Relaxed structures from a DFT study of these cases:
- the reaction Mn* + TMEDA(g) → Mn(TMEDA)* (TMEDA = tetramethylethylenediamine) at a top Mn atom (originally bonded to 5 Cl) on MnCl2(10-14)
- the reaction Mn(TMEDA)* + 2 Cl* → Mn vacancy + MnCl2(TMEDA)(g) (TMEDA = tetramethylethylenediamine) at a top Mn atom (originally bonded to 5 Cl) on MnCl2(10-14)
- the reaction Mn* + 2 Cl* → Mn vacancy + MnCl2(g) at a top Mn atom (originally bonded to 5 Cl) on MnCl2(10-14)
- the reaction Mn* + 2 Cl* + TMEDA(g) → Mn vacancy + MnCl2(TMEDA)(g) (TMEDA = tetramethylethylenediamine) at a top Mn atom (originally bonded to 5 Cl) on MnCl2(10-14)
- the etch reaction MnCl2(s) + TMEDA(g) → MnCl2(TMEDA)(g) (TMEDA = tetramethylethylenediamine) of bulk MnCl2 (R-3m)
- a top Mn atom (originally bonded to 5 Cl) carrying 1 TMEDA (TMEDA = tetramethylethylenediamine) on MnCl2(10-14)

They can include metastable forms and reference structures, such as a clean host or a free molecule. Learned potentials proposed many of the starting structures, and made any amorphous part.

A slab (C6Cl48H16Mn24N2, net moment 120 μB), relaxed in r2SCAN+rVV10 with the first 18 atoms held:
96
Lattice="13.1473 0 0 5.2802 12.0403 0 0 0 27.5" pbc="T T F"
Cl 13.055 0.14 6
Cl 2.979 2.147 6
Cl 6.051 4.154 6
Cl 9.121 6.161 6
Cl 12.193 8.168 6
Cl 15.264 10.174 6
Cl 8.175 0.903 6.336
Cl 11.246 2.909 6.336
Cl 14.317 4.916 6.336
Cl 4.241 6.923 6.336
Cl 7.312 8.93 6.336
Cl 10.383 10.937 6.336
Mn 10.707 0.38 6.488
Mn 13.779 2.386 6.488
Mn 3.703 4.393 6.488
Mn 6.774 6.4 6.488
Mn 9.845 8.407 6.488
Mn 12.916 10.414 6.488
Mn 8.011 1.139 8.829
Mn 11.105 3.129 8.833
Mn 14.173 5.131 8.833
Mn 4.093 7.16 8.83
Mn 7.161 9.181 8.84
Mn 10.215 11.184 8.833
Cl 10.527 0.655 8.928
Cl 5.528 1.589 8.879
Cl 13.606 2.65 8.933
Cl 8.626 3.582 8.869
Cl 3.523 4.666 8.927
Cl 11.694 5.581 8.879
Cl 6.594 6.689 8.922
Cl 14.755 7.582 8.872
Cl 9.66 8.695 8.923
Cl 4.683 9.611 8.889
Cl 12.723 10.698 8.921
Cl 7.739 11.63 8.907
Cl 6.077 4.181 11.324
Cl 15.246 10.15 11.312
Cl 7.942 1.239 11.379
Mn 5.43 1.689 11.436
Cl 11.034 3.239 11.393
Mn 8.566 3.665 11.422
Cl 14.102 5.242 11.398
Mn 11.632 5.67 11.432
Cl 9.13 6.171 11.368
Cl 4.029 7.254 11.386
Mn 14.699 7.673 11.425
Cl 12.179 8.165 11.364
Cl 7.108 9.264 11.401
Mn 4.637 9.717 11.447
Cl 10.166 11.272 11.387
Mn 7.671 11.763 11.476
Cl 13.066 0.102 11.574
Cl 2.982 2.16 11.559
Mn 5.909 4.445 13.735
Mn 15.043 10.454 13.714
Mn 8.967 6.421 13.795
Mn 12.014 8.424 13.79
Cl 5.471 1.927 13.926
Cl 8.438 3.913 13.938
Cl 14.514 7.902 13.936
Cl 11.487 5.897 13.953
Cl 4.367 9.763 13.961
Cl 7.686 11.822 13.989
Cl 10.528 0.632 14.138
Mn 12.984 0.217 14.199
Mn 2.845 2.345 14.21
Cl 13.567 2.598 14.214
Cl 3.581 4.702 14.244
Cl 6.635 6.667 14.381
Cl 9.685 8.652 14.399
Cl 12.724 10.667 14.357
H 6.991 10.459 16.297
H 4.843 3.042 16.529
H 5.4 9.741 16.469
H 16.6 10.993 16.524
N 5.382 11.839 16.486
H 2.698 0.139 16.552
H 4.803 1.271 16.572
N 2.91 2.208 16.552
H 13.482 1.845 16.771
H 14.456 3.586 16.758
C 6.036 10.554 16.809
H 11.368 0.689 16.854
C 4.331 2.177 16.947
H 2.918 4.279 16.872
C 17.156 11.783 17.026
C 2.299 0.976 17.121
C 2.311 3.42 17.146
C 0.768 0.935 17.182
H 6.184 10.464 17.893
H 4.42 2.204 18.042
H 2.68 0.873 18.147
H 17.183 11.572 18.103
H 0.474 0.883 18.239
H 2.279 3.333 18.241

A slab (C6Cl48H16Mn24N2, net moment 120 μB), relaxed in r2SCAN+rVV10 with the first 18 atoms held:
96
Lattice="13.1473 0 0 5.2802 12.0403 0 0 0 27.5" pbc="T T F"
Cl 13.055 0.14 6
Cl 2.979 2.147 6
Cl 6.051 4.154 6
Cl 9.121 6.161 6
Cl 12.193 8.168 6
Cl 15.264 10.174 6
Cl 8.175 0.903 6.336
Cl 11.246 2.909 6.336
Cl 14.317 4.916 6.336
Cl 4.241 6.923 6.336
Cl 7.312 8.93 6.336
Cl 10.383 10.937 6.336
Mn 10.707 0.38 6.488
Mn 13.779 2.386 6.488
Mn 3.703 4.393 6.488
Mn 6.774 6.4 6.488
Mn 9.845 8.407 6.488
Mn 12.916 10.414 6.488
Mn 8.035 1.123 8.834
Mn 11.1 3.128 8.832
Mn 14.164 5.159 8.829
Mn 4.083 7.175 8.834
Mn 7.147 9.172 8.84
Mn 10.228 11.169 8.831
Cl 10.536 0.644 8.933
Cl 5.558 1.573 8.874
Cl 13.598 2.66 8.927
Cl 8.62 3.573 8.877
Cl 3.519 4.684 8.921
Cl 11.68 5.579 8.866
Cl 6.586 6.687 8.923
Cl 14.752 7.614 8.874
Cl 9.655 8.689 8.922
Cl 4.671 9.622 8.904
Cl 12.74 10.688 8.928
Cl 7.746 11.613 8.888
Cl 3.014 2.158 11.314
Cl 12.154 8.152 11.323
Cl 7.967 1.228 11.399
Mn 5.503 1.657 11.427
Cl 11.03 3.233 11.392
Mn 8.563 3.661 11.429
Cl 6.06 4.166 11.368
Cl 14.104 5.265 11.376
Mn 11.632 5.662 11.417
Cl 9.11 6.156 11.368
Cl 4.02 7.258 11.385
Mn 14.697 7.749 11.425
Cl 7.093 9.254 11.4
Cl 10.168 11.264 11.388
Mn 7.667 11.701 11.443
Mn 4.578 9.739 11.471
Cl 13.088 0.115 11.571
Cl 15.257 10.178 11.566
Mn 2.814 2.461 13.717
Mn 11.988 8.413 13.735
Mn 5.889 4.417 13.794
Mn 8.946 6.408 13.796
Cl 5.367 1.917 13.935
Cl 8.417 3.886 13.948
Cl 11.458 5.884 13.931
Cl 14.472 7.792 13.916
Cl 4.531 9.744 13.986
Cl 7.737 11.963 13.959
Cl 13.618 2.65 14.125
Mn 13.019 0.234 14.2
Cl 10.6 0.641 14.225
Mn 15.15 10.352 14.221
Cl 12.698 10.637 14.267
Cl 3.552 4.664 14.372
Cl 6.617 6.639 14.408
Cl 9.661 8.641 14.376
H 6.09 9.861 16.301
H 1.674 1.291 16.529
H 15.414 8.104 16.548
H 13.762 8.744 16.54
H 17.264 9.617 16.535
H 7.362 11.054 16.488
N 5.431 11.876 16.49
N 15.272 10.212 16.561
H 9.332 0.175 16.798
H 11.318 0.406 16.765
H 13.198 1.916 16.849
C 6.364 10.778 16.817
C 14.763 8.882 16.945
H 13.358 10.992 16.912
C 0.729 1.083 17.027
C 16.649 10.299 17.117
C 14.388 11.221 17.177
C 17.271 11.699 17.18
H 6.38 10.604 17.902
H 14.721 8.794 18.039
H 0.909 0.982 18.106
H 16.609 9.9 18.14
H 17.427 11.952 18.238
H 14.493 11.205 18.27

A slab (C6Cl48H16Mn24N2, net moment 120 μB), relaxed in r2SCAN+rVV10 with the first 18 atoms held:
96
Lattice="13.1473 0 0 5.2802 12.0403 0 0 0 27.5" pbc="T T F"
Cl 13.055 0.14 6
Cl 2.979 2.147 6
Cl 6.051 4.154 6
Cl 9.121 6.161 6
Cl 12.193 8.168 6
Cl 15.264 10.174 6
Cl 8.175 0.903 6.336
Cl 11.246 2.909 6.336
Cl 14.317 4.916 6.336
Cl 4.241 6.923 6.336
Cl 7.312 8.93 6.336
Cl 10.383 10.937 6.336
Mn 10.707 0.38 6.488
Mn 13.779 2.386 6.488
Mn 3.703 4.393 6.488
Mn 6.774 6.4 6.488
Mn 9.845 8.407 6.488
Mn 12.916 10.414 6.488
Mn 8.033 1.123 8.833
Mn 11.095 3.132 8.834
Mn 14.154 5.158 8.82
Mn 4.089 7.175 8.831
Mn 7.152 9.185 8.835
Mn 10.221 11.164 8.839
Cl 10.532 0.646 8.932
Cl 5.554 1.569 8.873
Cl 13.592 2.664 8.923
Cl 8.612 3.577 8.876
Cl 3.515 4.686 8.921
Cl 11.668 5.587 8.87
Cl 6.591 6.694 8.92
Cl 14.75 7.613 8.862
Cl 9.66 8.687 8.921
Cl 4.668 9.63 8.873
Cl 12.735 10.687 8.931
Cl 7.751 11.626 8.892
Cl 3.023 2.158 11.327
Cl 7.965 1.226 11.394
Mn 5.504 1.652 11.424
Cl 11.021 3.239 11.393
Mn 8.555 3.666 11.425
Cl 6.054 4.166 11.391
Cl 14.091 5.25 11.357
Mn 11.622 5.674 11.422
Cl 9.103 6.159 11.379
Cl 4.036 7.268 11.373
Mn 14.7 7.721 11.402
Cl 12.157 8.164 11.386
Cl 7.099 9.272 11.377
Mn 4.579 9.776 11.414
Cl 10.153 11.266 11.409
Cl 13.078 0.159 11.51
Mn 7.646 11.717 11.473
Cl 15.253 10.125 11.605
Mn 2.84 2.431 13.74
Mn 5.913 4.38 13.827
Mn 8.945 6.413 13.807
Mn 12.026 8.375 13.819
Cl 5.381 1.876 13.934
Cl 14.508 7.659 13.896
Cl 4.7 9.822 13.903
Cl 13.624 2.743 13.972
Cl 8.43 3.875 13.953
Cl 11.451 5.858 13.956
Cl 7.629 11.991 14.023
Cl 10.46 0.488 14.127
Mn 12.889 0.396 14.164
Mn 15.313 10.104 14.31
Cl 6.614 6.618 14.429
Cl 9.677 8.646 14.351
Cl 3.585 4.619 14.458
Cl 12.874 10.449 14.651
H 3.993 7.86 15.798
H 15.494 7.423 16.277
H 11.469 2.181 16.354
H 4.824 9.993 16.351
N 12.733 0.505 16.546
H 13.185 2.568 16.532
C 16.351 8.041 16.527
N 15.968 9.47 16.514
H 16.013 12.012 16.61
H 1.635 0.87 16.814
C 12.391 1.907 16.866
H 6.466 11.212 16.94
C 17.144 10.217 17.022
H 13.99 9.049 17.08
C 16.927 11.721 17.127
C 0.873 0.186 17.185
C 14.828 9.648 17.43
H 14.51 10.689 17.448
H 3.567 7.762 17.525
H 12.253 2.02 17.949
H 17.407 9.804 18.006
H 16.813 12.008 18.183
H 0.802 0.291 18.277
H 15.099 9.333 18.447

A molecule (C6Cl2H16MnN2, net moment 5 μB), relaxed in r2SCAN+rVV10:
27
C6Cl2H16MnN2
Mn -1.241 -0.182 1.248
Cl -1.225 -2.306 2.01
Cl -2.303 1.788 1.537
N -1.035 -0.41 -0.991
C -1.668 0.71 -1.706
C -1.612 -1.677 -1.467
C 0.426 -0.413 -1.2
C 1.12 0.641 -0.355
N 0.938 0.396 1.089
C 1.816 -0.688 1.555
C 1.236 1.621 1.847
H -2.737 0.703 -1.503
H -1.279 1.66 -1.348
H -1.499 0.621 -2.787
H -1.193 -2.504 -0.896
H -1.415 -1.819 -2.538
H -2.689 -1.662 -1.306
H 0.663 -0.251 -2.261
H 0.792 -1.406 -0.934
H 2.19 0.672 -0.608
H 0.707 1.628 -0.573
H 1.63 -0.868 2.612
H 1.595 -1.614 1.028
H 2.871 -0.42 1.409
H 1.096 1.426 2.91
H 2.272 1.944 1.679
H 0.546 2.409 1.55
